Relaxed crystal structures

Sc5Ti3N8 (R-3m), relaxed in PBEsol:
{"group": "R-3m", "cell": {"a": 6.148, "c": 15.124}, "sites": [["Sc", "3a", 0, 0, 0], ["Sc", "3b", 0, 0, 0.5], ["Sc", "9d", 0.5, 0, 0.5], ["Ti", "9e", 0.5, 0, 0], ["N", "6c", 0, 0, 0.2546], ["N", "18h", 0.1632, 0.8368, 0.5868]]}
